Relaxed point defects in CaMnSiO5 (C2/c)

Each is one defect in a periodic cell, named by the atoms that it adds and removes. Nearby atoms may have rearranged, and its site needn't be the most stable one. Unless it was free, the lattice is the bulk crystal's, which may come from another functional.

One O vacancy (Ca12Mn12O59Si12), relaxed in r2SCAN:
95
Lattice="-6.4708 8.5508 0.0103 2.8052 8.5508 -6.2631 2.8052 -17.1016 -6.2631" pbc="T T T"
Ca 4.92 -7.083 -10.991
Si 1.674 -5.855 -10.952
O 4.899 -4.834 -10.963
Ca 1.7 -2.836 -10.999
O 1.744 -0.63 -11.027
Si -1.562 -1.567 -10.923
O 3.864 -2.492 -10.101
O 0.619 1.789 -10.004
O 2.44 -4.839 -9.924
O -0.811 -0.545 -9.877
Mn -2.254 -4.269 -9.376
Mn 4.205 -4.255 -9.401
Mn 0.981 -0.024 -9.431
O 2.735 -7.958 -8.873
O -0.492 -3.712 -8.841
O -0.49 4.868 -8.837
O 1.321 -10.318 -8.703
O -1.913 -6.035 -8.672
O 1.31 -1.762 -8.662
O 2.632 0.59 -8.709
O -1.9 2.528 -8.7
Si 3.519 -6.947 -7.865
Ca 3.499 -9.992 -7.828
O 0.275 -7.963 -7.845
Ca 0.277 -5.729 -7.81
O -2.961 -3.694 -7.812
O 3.505 -3.69 -7.831
Si 0.277 -2.699 -7.818
Ca 0.27 2.902 -7.818
Si 0.268 5.889 -7.799
Ca -2.958 7.116 -7.809
Si -2.972 10.164 -7.777
O 2.457 -14.581 -6.97
O -0.775 -10.314 -7.003
O 2.492 -6.057 -6.955
O -0.761 -1.768 -6.972
O -2.082 0.583 -6.935
O 2.443 2.534 -6.944
O -0.781 6.795 -6.942
O 1.036 -12.24 -6.806
O -2.204 -7.956 -6.776
O 1.045 -3.715 -6.794
O 1.028 4.856 -6.779
O -2.191 9.153 -6.766
Mn 2.799 -12.814 -6.262
Mn -0.419 -8.547 -6.265
Mn -3.657 4.28 -6.253
Mn -0.433 -0.027 -6.208
Mn -0.426 8.572 -6.245
Mn -3.663 12.85 -6.237
O 1.373 -9.108 -5.751
O 1.359 -0.552 -5.762
O -1.919 -4.864 -5.688
O -1.882 3.718 -5.734
O 1.343 7.992 -5.702
O -1.896 12.255 -5.726
O -0.074 1.789 -5.635
O -3.32 6.05 -5.559
O -0.099 -6.781 -5.516
O -3.322 -2.498 -5.542
O -0.078 10.338 -5.542
O -3.32 14.619 -5.526
Si -1.145 -5.866 -4.656
Ca -1.156 -2.842 -4.652
Si -4.365 -1.57 -4.686
Si 2.107 -1.575 -4.716
Ca -4.366 1.464 -4.682
Si -1.113 2.69 -4.723
O -4.366 3.707 -4.686
Ca -1.126 5.735 -4.686
O -1.132 7.979 -4.691
Ca -4.372 10.015 -4.652
O -4.352 12.263 -4.676
O -1.197 -0.632 -4.612
O 1.059 -2.492 -3.853
O -2.16 1.773 -3.865
O 1.065 6.055 -3.816
O -2.181 10.335 -3.833
O -0.343 3.691 -3.686
O -3.606 7.987 -3.674
O -0.375 -4.842 -3.641
O -3.631 -0.558 -3.63
Mn 1.4 -4.262 -3.132
Mn -1.84 0.008 -3.114
Mn -1.835 8.564 -3.133
O -0.059 0.596 -2.602
O -3.297 4.846 -2.601
O -1.483 -1.756 -2.374
O -4.748 2.504 -2.421
Ca -2.536 2.832 -1.57
Si -2.532 5.872 -1.581
Ca -5.764 7.124 -1.557
Si -5.77 10.152 -1.551
O -2.538 0.596 -1.535
O -5.767 4.868 -1.55
